Relaxed structures: HfSeS on In2Se3-oct

In the stack, the two sheets are strained by up to about 3% to share a cell.

The stack (Hf9In14S9Se30), relaxed in r2SCAN+rVV10:
62
Lattice="10.8706 0 0 -5.4353 9.4142 0 0 0 27.116" pbc="T T F"
Se 0 0 7.04
Se 6.988 1.344 7.042
Se 3.106 2.69 7.042
Se -0.776 4.035 7.041
Se 6.212 5.38 7.042
Se 2.329 6.725 7.042
Se -1.552 8.069 7.042
In 4.658 0.897 8.238
In 0.776 2.241 8.237
In 7.765 3.586 8.238
In 3.882 4.931 8.238
In 0 6.276 8.237
In -3.883 7.622 8.237
In 3.107 8.967 8.237
Se 4.657 0.896 10.756
Se 0.776 2.241 10.754
Se 7.766 3.585 10.755
Se 3.882 4.932 10.755
Se 0 6.276 10.757
Se -3.882 7.621 10.755
Se 3.106 8.967 10.755
In 2.328 0.445 12.423
In 9.319 1.792 12.423
In 5.434 3.135 12.418
In 1.551 4.486 12.421
In -2.322 5.827 12.422
In 4.658 7.178 12.421
In 0.774 8.516 12.422
Se 0.004 0.001 13.716
Se 6.98 1.337 13.704
Se 3.097 2.697 13.7
Se -0.775 4.031 13.713
Se 6.219 5.378 13.689
Se 2.331 6.733 13.711
Se -1.552 8.067 13.716
S 0.312 2.261 17.086
S 3.943 2.259 17.105
S 7.56 2.27 17.102
S -1.506 5.406 17.087
S 2.12 5.392 17.092
S 5.741 5.401 17.115
S -3.314 8.538 17.088
S 0.313 8.538 17.084
S 3.929 8.536 17.088
Hf 0.309 0.169 18.505
Hf 3.935 0.167 18.507
Hf 7.557 0.17 18.506
Hf -1.5 3.311 18.508
Hf 2.122 3.306 18.51
Hf 5.747 3.308 18.52
Hf -3.313 6.448 18.512
Hf 0.309 6.446 18.502
Hf 3.929 6.446 18.513
Se 2.121 1.213 20.139
Se 5.748 1.211 20.144
Se 9.371 1.217 20.138
Se 0.309 4.356 20.14
Se 3.93 4.355 20.146
Se 7.562 4.357 20.145
Se -1.5 7.492 20.143
Se 2.117 7.493 20.142
Se 5.744 7.496 20.142
